Relaxed structures: Pt3Sc on amorphous SiO2

The learned potential PET-MAD made the oxide and the electrode by melting and quenching. DFT then relaxed the atoms toward forces of 0.1 eV/Å.

A periodic stack of oxide and electrode (O68Pt52Sc17Si34), relaxed in r2SCAN:
171
Lattice="10.5 0 0 0 10.5 0 0 0 25.7149" pbc="T T T"
O 4.437 7.793 0.149
Si 2.847 7.373 0.185
O 2.422 5.799 0.283
O 7.032 8.113 0.306
O 9.592 8.889 0.413
O 8.793 3.315 0.628
Si 5.59 8.873 0.553
Si 3.422 2.673 0.823
O 6.897 1.564 1.175
Si 8.421 8.088 1.168
O 2.22 8.311 1.339
O 3.043 1.302 1.572
O 9.004 6.613 1.617
Si 8.25 2.224 1.784
O 3.823 3.788 1.929
O 9.323 1.062 2.132
O 5.521 9.35 2.093
O 8.041 8.754 2.581
O 0.466 9.501 2.841
Si 1.953 8.847 2.853
Si 2.621 1.135 3.13
Si 9.2 6.234 3.178
Si 10.317 0.451 3.297
O 1.07 1.493 3.302
O 7.782 2.798 3.264
Si 6.601 9.045 3.253
O 2.903 10.059 3.429
Si 3.926 3.726 3.539
O 10.333 5.124 3.686
O 2.29 7.544 3.751
O 7.803 5.741 3.87
O 3.407 2.252 4.015
O 5.471 3.782 3.962
O 5.956 7.751 3.969
O 3.179 5.012 4.157
O 9.84 7.352 4.242
O 6.941 10.247 4.25
Si 6.74 2.964 4.495
O 9.753 0.386 4.784
Si 2.79 6.438 4.817
Si 10.475 6.064 5.08
O 6.278 1.718 5.492
Si 7.744 5.541 5.498
Si 5.539 7.631 5.528
O 7.302 3.959 5.711
O 1.442 6.154 5.72
O 4.047 7.007 5.659
Si 6.69 0.011 5.855
O 5.588 9.189 6.036
O 9.263 5.66 6.111
O 6.654 6.569 6.123
Sc 10.132 0.365 6.702
Sc 6.619 2.661 7.566
Pt 7.803 0.252 7.842
Pt 1.606 9.593 8.082
Pt 3.748 0.679 8.329
Pt 1.46 1.781 8.319
Pt 9.389 2.566 8.301
Pt 5.686 9.094 8.487
Pt 9.635 8.439 8.708
Pt 1.533 7.061 8.929
Pt 2.216 4.354 9.008
Pt 10.126 5.095 9.024
Pt 6.824 6.834 9.074
Pt 4.918 4.098 9.169
Pt 4.153 6.771 9.221
Pt 7.624 4.388 9.258
Pt 5.935 1.111 9.693
Sc 0.323 10.342 10.108
Sc 7.513 9.229 10.303
Sc 3.994 9.505 10.263
Pt 8.591 1.324 10.449
Sc 3.288 2.264 10.632
Pt 0.479 2.801 10.596
Pt 8.875 6.808 10.78
Pt 6.353 3.081 11.31
Pt 3.353 5.02 11.327
Sc 0.786 5.73 11.302
Sc 5.965 5.92 11.334
Pt 2.532 7.674 11.293
Sc 8.811 3.868 11.728
Pt 2.118 10.144 12.162
Pt 4.952 0.49 12.419
Pt 10.443 8.368 12.48
Pt 4.867 8.207 12.643
Pt 7.883 0.22 12.706
Pt 7.553 8.065 12.754
Sc 10.407 1.283 12.968
Pt 1.397 3.702 13.004
Pt 4.465 3.169 13.079
Pt 9.147 6.016 13.392
Pt 6.851 4.526 13.587
Pt 4.093 5.801 13.688
Pt 2.654 1.498 13.937
Pt 2.295 7.767 13.921
Sc 6.671 1.964 14.25
Pt 9.464 3.407 14.388
Sc 3.975 9.757 14.682
Sc 9.249 8.581 14.848
Pt 1.045 9.999 14.768
Sc 0.865 5.608 14.859
Sc 6.164 6.981 14.905
Pt 6.702 9.754 14.927
Pt 3.066 3.801 15.262
Pt 9.423 0.919 15.594
Pt 7.981 5.434 15.938
Pt 5.662 3.991 16.067
Sc 1.192 2.233 16.182
Pt 4.151 6.087 16.423
Pt 5.32 1.149 16.506
Pt 7.763 2.654 16.634
Pt 2.232 7.874 16.685
Pt 2.77 0.054 16.803
Pt 5.028 8.546 16.779
Pt 10.173 6.741 17.022
Pt 7.802 8.035 16.957
Pt 9.987 4.009 17.077
Pt 10.398 9.347 17.065
Pt 1.815 5.186 17.176
Sc 7.666 0.085 17.479
O 3.879 9.565 19.58
O 8.38 0.259 19.728
O 3.92 1.937 19.707
O 5.196 4.43 19.717
O 5.561 7.18 19.856
O 0.027 8.982 19.949
Si 3.536 0.497 20.343
O 6.386 2.156 20.325
Si 5.096 8.698 20.265
O 6.196 9.938 20.29
Si 4.964 2.976 20.421
O 1.928 0.449 20.504
Si 7.078 0.763 20.676
Si 5.45 5.742 20.669
Si 9.183 9.623 20.656
Si 0.969 9.794 21.063
O 8.114 8.615 21.348
O 6.748 5.313 21.622
O 4.155 5.805 21.672
O 4.336 0.495 21.794
O 4.606 8.439 21.794
O 10.123 10.434 21.754
O 4.422 3.272 21.947
O 7.797 0.981 22.11
O 1.746 8.851 22.108
Si 4.1 4.636 22.811
Si 4.731 9.728 22.76
Si 7.534 8.495 22.896
O 6.325 9.597 23.176
Si 6.809 5.512 23.274
O 6.859 7.121 23.329
Si 8.165 1.503 23.607
O 2.684 4.653 23.603
O 9.152 2.781 23.684
O 8.933 8.595 23.691
Si 2.049 9.072 23.687
O 5.378 4.926 23.811
O 3.518 9.766 23.843
O 8.029 4.967 24.223
O 6.735 1.849 24.263
O 0.791 9.86 24.344
O 2.179 7.676 24.451
O 8.877 0.448 24.601
Si 9.727 9.59 24.681
Si 9.177 3.943 24.836
O 0.176 4.635 24.846
Si 1.82 4.629 25.006
O 5.52 10.306 25.503
Si 5.955 1.368 25.591
O 4.673 2.341 25.587
O 2.167 3.208 25.691

A periodic stack of oxide and electrode (O68Pt52Sc17Si34), relaxed in r2SCAN:
171
Lattice="10.5 0 0 0 10.5 0 0 0 26.3522" pbc="T T T"
O 4.062 0.455 0.094
O 1.736 6.23 0.163
O 3.153 3.984 0.569
O 5.696 8.953 0.831
Si 7.115 8.206 0.992
O 10.491 8.047 1.169
Si 4.684 10.118 1.302
O 8.242 9.301 1.357
Si 0.908 6.747 1.463
O 2.058 1.809 1.876
O 10.485 5.491 1.944
O 10.409 0.121 1.977
Si 2.912 3.216 1.99
Si 9.693 9.166 2.047
O 3.424 9.339 1.966
O 5.467 0.69 2.216
O 6.972 7.077 2.182
Si 0.652 1.409 2.614
O 10.299 2.815 2.624
O 4.297 2.94 2.747
O 1.891 7.251 2.659
O 2.019 4.191 2.921
O 4.437 7.057 2.937
Si 0.405 4.299 2.966
Si 3.202 8.115 2.999
Si 5.131 1.717 3.411
Si 5.939 7.425 3.383
O 9.471 8.625 3.566
O 6.085 9.056 3.695
O 6.478 2.351 4.041
O 0.928 0.96 4.157
O 0.014 4.773 4.44
O 3.119 8.839 4.446
O 4.214 0.902 4.49
O 7.902 4.588 4.772
O 6.206 7.09 4.98
Si 7.239 3.138 5.243
Si 9.298 8.477 5.175
Si 6.322 8.732 5.306
Si 3.731 10.084 5.302
Si 9.282 5.223 5.361
O 9.345 6.859 5.536
Si 0.857 0.35 5.638
O 8.535 2.224 5.713
O 7.856 9.047 5.727
O 10.447 9.497 5.766
O 5.087 9.496 6.065
O 2.394 0.055 6.161
O 6.277 3.349 6.487
O 0.336 1.557 6.672
O 9.566 4.364 6.779
Si 9.438 2.554 7.042
Sc 5.867 3.215 8.358
Pt 4.593 5.956 8.411
Pt 0.786 8.319 8.52
Sc 1.36 1.332 8.643
Pt 3.517 8.374 8.666
Pt 3.22 3.648 8.817
Sc 9.496 5.209 8.755
Pt 1.932 6.029 8.79
Pt 3.974 1.125 8.886
Pt 8.789 7.71 9.109
Pt 6.141 7.891 9.145
Pt 8.946 2.354 9.224
Pt 7.601 9.997 9.687
Pt 0.761 3.686 9.761
Pt 10.159 10.25 9.99
Pt 2.32 9.919 10.409
Pt 6.642 1.668 10.519
Pt 7.413 4.182 10.497
Pt 4.824 4.686 10.622
Pt 4.986 9.883 10.579
Sc 0.505 7.505 10.91
Sc 4.045 7.255 10.958
Sc 3.62 2.168 11.303
Pt 2.175 5.198 11.306
Pt 8.623 6.277 11.343
Pt 1.051 1.532 11.495
Pt 9.633 3.303 11.837
Sc 7.065 8.472 11.83
Sc 8.802 0.773 12.19
Pt 5.908 3.227 12.547
Pt 6.058 6.104 12.453
Pt 0.825 9.679 12.648
Pt 5.773 0.595 12.84
Pt 0.081 5.588 13.061
Pt 2.2 7.287 13.058
Pt 3.603 9.589 13.115
Pt 1.687 3.379 13.327
Pt 9.402 8 13.325
Pt 3.818 5.026 13.384
Pt 8.124 4.672 13.531
Pt 7.424 9.684 14.249
Sc 1.97 0.98 14.398
Pt 4.303 2.353 14.427
Pt 9.834 2.832 14.595
Sc 4.413 7.307 14.565
Pt 9.853 0.172 14.744
Pt 7.07 7.019 14.727
Sc 7.211 2.198 14.886
Pt 5.904 4.601 15.134
Sc 1.143 8.38 15.283
Pt 1.317 5.215 15.352
Sc 4.987 10.382 15.454
Sc 9.111 5.464 15.772
Pt 9.002 8.39 15.965
Pt 3.532 4.199 16.253
Pt 3.209 1.628 16.819
Pt 2.939 6.828 16.795
Pt 8.818 1.621 16.923
Sc 0.815 3.181 16.947
Pt 5.34 8.07 16.911
Pt 2.988 9.46 16.873
Pt 0.814 0.456 16.976
Pt 6.004 1.743 17.1
Pt 7.515 4.032 17.283
Pt 0.267 6.852 17.304
Pt 7.228 9.908 17.323
Pt 7.651 6.794 17.671
Sc 5.133 5.507 17.84
Sc 9.646 9.308 18.257
O 0.749 3.569 19.067
O 4.517 5.804 19.666
Si 8.027 6.104 19.807
O 5.339 1.089 20.102
O 2.996 2.645 20.128
O 9.064 4.805 20.105
O 0.501 8.89 20.151
Si 1.407 2.587 20.294
Si 0.138 4.651 20.254
O 0.855 1.071 20.42
O 0.789 6.138 20.451
O 8.927 7.374 20.473
Si 4.471 2.368 20.724
O 5.403 3.651 20.796
Si 5.326 5.287 20.929
O 6.849 5.854 20.922
Si 10.473 7.471 20.896
Si 0.71 10.172 21.213
O 0.762 3.629 21.389
Si 5.326 0.39 21.589
O 4.605 9.448 21.697
O 9.78 10.099 22.014
O 2.002 9.828 22.098
O 4.3 1.578 22.162
O 6.711 0.449 22.429
O 4.628 5.559 22.37
O 0.091 7.744 22.511
Si 3.368 9.234 22.746
O 3.252 7.675 23.134
Si 9.628 8.907 23.165
O 8.222 8.155 23.428
O 0.413 1.787 23.497
Si 4.301 6.516 23.614
O 5.696 7.254 24.036
Si 6.838 0.635 24.051
O 3.716 10.066 24.07
O 8.315 1.236 24.406
Si 9.915 0.932 24.537
Si 6.984 8.109 24.495
O 10.081 9.789 24.471
O 5.561 1.485 24.588
O 2.841 1.945 24.737
O 6.643 9.675 24.714
Si 1.302 2.418 24.768
O 3.611 5.63 24.802
Si 4.058 0.899 24.915
O 1.404 4.029 24.994
O 0.236 1.628 25.805
Si 2.493 4.977 25.795
O 7.466 7.508 25.924

A periodic stack of oxide and electrode (O68Pt52Sc17Si34), relaxed in r2SCAN:
171
Lattice="10.5 0 0 0 10.5 0 0 0 26.8197" pbc="T T T"
Si 2.908 5.391 0.002
O 0.615 2.062 0.217
Si 1.556 9.561 0.331
O 1.339 5.519 0.452
Si 0.311 6.787 0.516
O 1.175 8.1 0.846
O 3.794 4.607 1.134
O 6.17 8.466 1.219
Si 3.976 2.977 1.265
O 1.635 0.076 1.581
O 9.665 6.74 1.645
Si 1.22 1.647 1.678
O 2.577 2.476 1.903
O 5.197 2.363 2.11
O 6.933 0.334 2.3
Si 6.7 9.224 2.554
O 0.11 1.917 2.826
O 8.154 8.568 2.965
Si 6.265 1.613 3.071
Si 9.306 7.408 3.082
O 7.236 2.825 3.566
O 5.431 9.08 3.597
O 0.239 7.812 3.804
O 8.691 6.204 3.95
O 10.415 4.138 4.249
O 3.221 0.352 4.342
Si 10.447 2.51 4.341
O 5.71 0.923 4.453
O 3.805 2.858 4.527
Si 4.689 10.152 4.604
O 4.907 5.233 4.67
O 2.335 6.128 4.755
Si 9.509 5.278 4.991
O 1.267 2.01 5.115
O 9.051 2.093 5.131
Si 7.707 3.08 5.123
Si 1.107 7.201 5.068
Si 2.853 1.699 5.215
Si 4.822 3.756 5.399
Si 3.694 5.842 5.602
O 8.314 4.468 5.718
O 10.493 6.26 5.844
O 1.863 8.41 5.833
O 6.229 3.11 5.89
O 4.425 9.463 6.035
O 4.02 7.071 6.542
O 3.793 4.432 6.581
O 3.27 1.754 6.771
Si 3.26 8.529 6.773
Sc 3.232 3.106 8.265
Pt 3.914 0.265 8.78
Pt 2.436 8.578 8.925
Pt 7.818 8.846 9.342
Pt 10.382 8.801 9.326
Pt 6.906 6.396 9.414
Pt 5.217 8.5 9.429
Pt 0.936 3.388 9.482
Pt 9.177 4.893 9.475
Pt 0.994 6.119 9.486
Pt 3.683 6.289 9.512
Pt 1.242 0.721 9.567
Pt 9.061 0.639 9.778
Pt 7.516 2.805 10.012
Pt 5.29 4.309 9.995
Pt 6.227 0.449 10.184
Pt 3.971 2.055 10.716
Sc 9.202 7.07 11.001
Sc 2.572 4.582 11.209
Sc 3.503 9.82 11.169
Pt 1.546 7.997 11.4
Pt 7.54 5.026 11.591
Sc 5.33 6.778 11.559
Sc 9.691 3.296 11.679
Sc 10.364 10.101 11.807
Pt 1.551 1.997 11.862
Pt 7.53 9.177 11.897
Pt 8.02 1.321 12.273
Sc 5.877 3.057 12.402
Pt 5.32 0.384 12.829
Pt 2.306 0.007 13.547
Pt 3.708 5.194 13.549
Pt 0.817 6.635 13.496
Pt 3.271 7.893 13.466
Pt 3.541 2.475 13.726
Pt 1.167 3.992 13.693
Pt 9.052 5.106 13.734
Pt 8.946 7.926 13.799
Pt 10.32 1.414 13.883
Pt 6.382 5.48 13.905
Pt 6.072 8.262 13.862
Pt 7.788 2.9 14.496
Sc 7.915 10.405 14.57
Sc 0.651 9.01 15.033
Pt 5.599 1.504 15.25
Sc 4.166 9.691 15.301
Sc 2.172 5.848 15.627
Sc 5.166 4.018 15.77
Pt 4.706 6.91 15.76
Pt 9.895 6.339 15.911
Sc 2.066 2.148 15.966
Pt 10.039 3.39 15.977
Sc 7.37 7.02 15.968
Pt 10.259 0.766 16.474
Pt 9.088 9.03 17.046
Pt 6.619 10.213 16.962
Sc 7.909 1.976 17.228
Pt 2.146 10.21 17.246
Pt 1.122 7.82 17.411
Pt 4.276 1.165 17.544
Pt 8.215 4.774 17.495
Pt 0.898 4.886 17.642
Pt 3.327 3.711 17.676
Pt 4.353 8.819 17.78
Pt 3.246 6.385 17.947
Pt 5.806 5.787 18
Pt 5.913 3.241 18.241
Pt 6.992 8.041 18.321
Sc 9.427 6.837 18.603
O 8.046 1.378 19.397
O 10.344 2.401 20.133
O 10.439 10.221 20.127
Si 9.488 1.036 20.241
O 0.259 7.42 20.469
O 6.051 0.06 20.704
O 0.946 4.805 20.726
Si 7.13 1.266 20.846
Si 0.104 8.956 21.147
Si 0.283 3.418 21.297
Si 0.987 6.26 21.445
O 8.569 0.921 21.599
O 2.47 6.8 21.795
O 4.099 8.92 21.789
O 6.453 2.358 21.865
O 9.186 8.81 21.86
Si 5.384 9.864 22.036
O 1.42 9.128 22.09
O 1.322 2.614 22.248
O 9.531 3.885 22.256
Si 2.776 8.264 22.464
O 6.621 9.042 22.682
O 0.107 6.165 22.812
O 4.917 0.586 23.009
Si 8.183 8.948 23.101
Si 5.789 1.936 23.317
Si 9.939 4.845 23.526
Si 1.198 2.608 23.869
O 8.356 7.6 23.92
O 4.932 3.129 23.984
O 8.624 10.177 24.03
O 2.99 8.101 24.057
O 0.624 4.067 24.315
O 0.169 1.509 24.408
O 6.852 1.53 24.458
O 2.605 2.222 24.511
O 8.73 5.204 24.536
Si 3.787 3.111 25.138
Si 7.796 0.45 25.18
Si 8.616 6.699 25.204
O 3.187 4.581 25.435
O 5.205 8.308 25.479
Si 3.611 8.183 25.562
Si 10.381 1.114 25.947
O 10.05 6.94 25.911
O 7.122 9.809 26.078
O 8.794 1.247 26.157
O 7.412 7.059 26.224
O 0.385 10.091 26.163
O 2.952 9.452 26.327
O 4.233 2.456 26.549
O 3.375 6.884 26.481
Si 6.484 8.385 26.462

A periodic stack of oxide and electrode (O68Pt52Sc17Si34), relaxed in r2SCAN:
171
Lattice="10.5 0 0 0 10.5 0 0 0 26.368" pbc="T T T"
Si 7.966 4.385 0.089
O 6.61 5.251 0.134
O 9.232 5.225 0.638
Si 5.184 5.83 0.619
O 0.65 3.338 0.714
O 9.147 10.241 0.945
O 7.878 3.075 1.048
O 3.153 2.603 1.102
O 1.181 5.893 1.205
Si 0.083 4.718 1.359
O 5.319 7.255 1.39
Si 4.208 8.439 1.401
O 4.511 4.768 1.627
O 0.267 8.418 1.607
O 2.799 7.799 1.808
O 5.598 2.367 1.999
Si 1.316 7.279 2.03
Si 4.239 3.249 2.112
Si 9.989 9.684 2.22
Si 7.119 2.713 2.428
O 4.534 9.531 2.513
O 0.578 0.157 2.925
O 10.323 4.583 2.958
O 7.962 1.59 3.28
O 6.991 4.003 3.439
O 8.926 9.31 3.394
O 3.698 3.283 3.627
O 0.926 6.953 3.575
O 8.072 6.813 3.661
Si 5.036 9.701 4.018
O 1.311 2.372 4.134
Si 0.511 5.487 4.129
O 5.284 0.794 4.151
Si 7.908 8.363 4.153
O 6.425 8.885 4.167
Si 0.856 0.853 4.384
Si 2.483 3.349 4.708
O 1.856 4.844 4.676
Si 8.457 1.519 4.865
O 9.883 0.834 5.108
Si 7.104 3.866 5.055
Si 8.425 6.296 5.18
O 4.053 9.2 5.202
O 2.004 0.17 5.278
O 9.887 5.664 5.298
O 8.483 3.068 5.36
Si 5.703 1.39 5.602
O 5.851 3.017 5.637
O 7.258 0.814 5.744
O 7.21 5.353 5.697
O 8.366 7.88 5.755
O 2.908 3.05 6.207
Si 3.271 10.225 6.266
O 4.516 0.852 6.535
Sc 8.848 8.158 7.938
Sc 2.443 3.255 8.095
Pt 0.51 5.166 8.092
Sc 5.361 5.499 8.37
Pt 2.53 9.87 8.354
Pt 7.975 0.739 8.533
Pt 9.713 2.82 8.588
Pt 8.373 5.259 8.632
Pt 10.374 10.137 8.555
Pt 5.855 9.789 8.694
Pt 1.171 7.676 8.925
Pt 6.962 3.164 9.024
Pt 4.035 7.803 8.993
Pt 4.075 1.23 9.368
Pt 6.763 7.361 9.412
Pt 2.718 5.536 9.507
Pt 1.393 1.515 9.742
Pt 4.634 3.749 10.204
Pt 9.404 7.006 10.413
Sc 0.112 4.519 10.501
Pt 8.318 9.545 10.545
Sc 8.838 1.675 10.855
Sc 0.565 9.283 11.028
Pt 6.187 1.513 11.066
Sc 7.058 4.992 11.137
Sc 5.286 9.228 11.084
Pt 4.586 6.337 11.318
Pt 1.416 6.846 11.662
Sc 3.427 1.851 11.818
Pt 2.402 4.26 12.018
Pt 7.338 7.547 12.143
Pt 0.542 2.247 12.273
Pt 9.03 3.94 12.609
Pt 3.376 8.338 12.782
Pt 7.114 10.26 12.937
Pt 9.677 10.437 12.941
Pt 4.869 4.298 13.027
Pt 1.843 0.074 13.211
Sc 9.704 6.454 13.218
Pt 4.578 0.177 13.48
Sc 6.749 2.496 13.559
Pt 7.188 5.484 13.931
Sc 2.932 5.967 14.055
Pt 1.016 8.095 14.232
Sc 5.751 8.069 14.26
Pt 9.46 2.146 14.518
Pt 8.499 8.453 14.484
Sc 1.735 2.69 14.641
Pt 4.421 2.408 14.984
Pt 6.564 0.618 15.418
Sc 3.103 9.488 15.418
Sc 10.353 10.372 15.61
Pt 5.244 4.946 15.743
Pt 7.687 3.643 15.882
Pt 9.122 5.907 15.855
Pt 1.273 6.002 16.063
Pt 6.737 7.035 16.376
Pt 0.01 3.716 16.491
Pt 3.763 7 16.452
Pt 2.842 3.961 16.596
Pt 10.28 8.074 16.702
Pt 5.216 9.167 16.922
Pt 8.081 9.46 16.938
Pt 1.318 1.534 17.091
Pt 8.964 1.543 17.143
Pt 3.843 0.956 17.227
Sc 5.576 3.101 17.482
Pt 1.808 9.48 17.502
Pt 6.485 0.818 18.006
O 5.599 4.237 19.385
O 8.203 3.721 20.298
O 3.315 2.684 20.539
O 0.552 3.775 20.472
Si 4.405 3.93 20.578
Si 6.797 4.487 20.604
O 3.15 5 20.726
O 9.762 1.55 20.815
O 0.65 9.633 20.947
Si 9.6 3.155 20.987
Si 2.089 3.739 21.04
O 7.089 6.041 20.957
O 9.261 7.522 21.162
Si 10.454 0.425 21.738
O 5.653 3.92 21.674
Si 10.238 8.599 21.86
Si 8.004 6.902 22
O 9.409 9.899 22.502
O 9.337 3.44 22.554
O 1.91 3.515 22.632
O 7.311 8.169 22.739
O 0.911 1.111 22.858
O 0.529 7.82 23.039
O 8.526 5.883 23.138
O 2.727 5.735 23.485
Si 9.221 4.548 23.722
Si 1.786 4.5 23.892
O 5.528 9.941 23.903
O 3.803 7.999 23.969
Si 6.909 9.026 24.057
O 0.235 4.87 24.186
Si 1.046 0.701 24.431
O 1.653 9.712 24.486
Si 0.847 8.31 24.562
Si 3.154 6.714 24.677
O 8.316 3.975 24.927
Si 4.794 8.859 24.891
O 7.885 9.972 24.897
O 10.082 0.746 25.103
O 6.192 7.993 25.115
O 2.43 4.017 25.286
O 1.758 7.237 25.338
O 1.956 1.592 25.391
O 9.975 8.581 25.362
O 4.172 6.085 25.745
Si 9.258 10.003 25.708
O 4.141 9.198 26.328
Si 2.035 2.877 26.358

A periodic stack of oxide and electrode (O68Pt52Sc17Si34), relaxed in r2SCAN:
171
Lattice="10.5 0 0 0 10.5 0 0 0 26.7083" pbc="T T T"
O 5.711 4.578 0.17
Si 0.667 6.285 0.205
O 1.347 2.016 0.439
Si 0.392 3.347 0.608
O 7.566 9.704 0.619
O 4.624 8.221 0.763
O 0.869 4.848 0.948
O 0.903 9.958 0.961
O 0.222 7.415 1.292
Si 5.616 5.329 1.578
O 6.852 6.452 1.69
O 9.835 3.083 1.827
O 4.12 5.922 1.798
Si 0.954 8.697 1.984
O 6.222 0.813 2.054
Si 3.937 7.536 2.05
Si 7.47 10.222 2.111
O 2.457 8.159 2.288
O 8.9 0.417 2.514
O 6.223 4.539 2.911
O 8.888 5.242 3.127
Si 7.354 5.755 3.108
Si 9.693 3.847 3.249
O 7.208 9.05 3.212
O 4.793 7.819 3.367
O 0.216 9.247 3.353
Si 5.557 1.186 3.468
Si 9.964 0.151 3.731
O 4.231 2.048 3.831
O 0.653 3.906 3.987
O 0.644 1.251 4.065
Si 6.171 8.145 4.135
O 5.224 10.27 4.157
O 6.717 1.827 4.348
O 8.91 2.928 4.313
O 7.042 6.76 4.328
O 8.973 0.381 5.044
Si 0.881 2.603 4.965
Si 8.112 1.779 5.085
Si 3.81 1.931 5.426
O 2.422 2.731 5.522
O 5.691 8.525 5.685
Si 5.118 10.048 5.784
O 3.683 0.375 5.965
O 4.943 2.654 6.389
O 0.168 2.78 6.411
O 7.788 2.206 6.631
O 6.13 0.382 6.71
Si 6.205 1.938 7.337
Pt 4.235 4.619 7.404
Sc 1.573 4.219 7.48
Sc 9.484 2.184 8.025
Pt 0.124 6.652 7.961
Pt 2.821 6.66 8.136
Pt 8.028 6.618 8.479
Pt 6.734 4.318 8.586
Pt 5.35 6.661 8.737
Pt 9.448 8.952 8.777
Pt 9.447 4.419 9.114
Pt 6.765 8.924 9.151
Pt 4.128 9.037 9.231
Pt 0.789 0.454 9.359
Pt 6.006 1.896 9.611
Pt 8.293 0.544 9.673
Pt 1.327 2.994 9.716
Pt 1.42 8.381 9.728
Pt 3.316 1.118 9.793
Sc 4.111 3.852 9.853
Pt 1.382 5.621 10.07
Sc 9.519 7.021 10.518
Sc 3.635 7.001 10.859
Pt 6.819 6.754 11.044
Sc 7.432 3.92 11.105
Sc 5.664 10.197 11.208
Sc 10.094 10.109 11.484
Pt 2.921 9.577 11.678
Pt 10.291 4.277 11.782
Sc 2.364 1.838 12.147
Pt 5.185 2.415 12.144
Pt 7.867 1.244 12.235
Pt 2.456 4.622 12.233
Pt 5.072 5.169 12.367
Pt 0.899 7.84 12.405
Pt 7.833 8.793 12.487
Pt 5.045 8.1 12.856
Pt 10.361 1.54 13.287
Sc 9.401 6.23 13.363
Pt 8.52 3.531 13.639
Pt 4.296 0.212 13.668
Pt 6.945 6.544 13.859
Pt 3.735 3.349 14.229
Pt 2.89 8.593 14.405
Sc 6.383 1.717 14.488
Sc 0.867 3.898 14.528
Pt 8.355 10.35 14.526
Sc 3.701 6.053 14.668
Sc 0.468 9.676 14.656
Pt 2.095 1.359 14.81
Pt 0.9 6.799 14.846
Pt 6.16 4.263 15.013
Sc 6.014 8.908 15.324
Pt 8.638 7.834 15.742
Pt 8.617 5.123 15.775
Pt 8.885 2.142 16.094
Pt 4.066 10.383 16.426
Pt 6.415 6.618 16.558
Pt 4.841 2.338 16.674
Pt 6.811 0.509 16.772
Pt 2.345 3.197 16.783
Pt 3.978 7.639 16.8
Pt 9.56 10.019 16.884
Pt 4.435 4.958 17.006
Pt 1.907 5.769 17
Pt 1.411 8.489 16.986
Pt 1.468 0.595 17.153
Pt 10.341 3.968 17.321
Sc 7.132 3.564 17.543
Sc 10.093 6.788 17.703
O 7.175 4.428 19.28
Si 0.192 4.276 19.52
O 0.752 5.937 19.694
O 1.196 3.067 20.009
O 9.441 4.163 20.587
Si 7.914 4.782 20.642
O 2.088 0.582 20.924
O 8.209 6.391 20.865
O 2.023 8.207 20.965
Si 1.426 6.652 21.054
Si 1.199 1.958 21.194
O 9.16 8.788 21.195
O 10.19 1.231 21.278
O 2.49 5.519 21.536
Si 1.933 9.669 21.759
Si 9.631 10.258 21.832
O 7.008 4.234 21.885
Si 9.127 7.276 21.873
O 0.152 6.738 22.029
O 1.85 2.946 22.405
O 4.357 3.812 22.44
O 8.228 0.133 22.52
Si 2.803 4.302 22.6
O 0.494 9.734 22.558
Si 5.915 3.554 22.865
O 6.293 1.953 22.988
O 2.968 9.843 22.991
O 8.595 7.019 23.387
Si 7.577 1.155 23.568
O 8.755 2.211 23.977
O 2.568 5.115 24.029
O 1.989 7.867 24.242
O 6.062 4.172 24.342
Si 2.455 9.436 24.478
Si 2.725 6.522 24.839
O 7.285 0.285 24.91
Si 8.786 6.878 24.994
O 4.289 6.892 25.076
O 1.409 10.486 25.182
O 6.207 8.514 25.398
O 3.743 9.464 25.441
Si 9.047 2.413 25.55
O 8.728 8.441 25.458
O 7.697 5.802 25.551
O 10.184 6.333 25.627
Si 6.837 4.434 25.718
O 10.209 3.49 25.848
Si 7.479 9.416 25.762
Si 4.716 8.251 25.866
O 9.666 1.016 26.19
O 7.703 3.11 26.154
O 2.16 6.499 26.354
Si 0.731 0.6 26.536
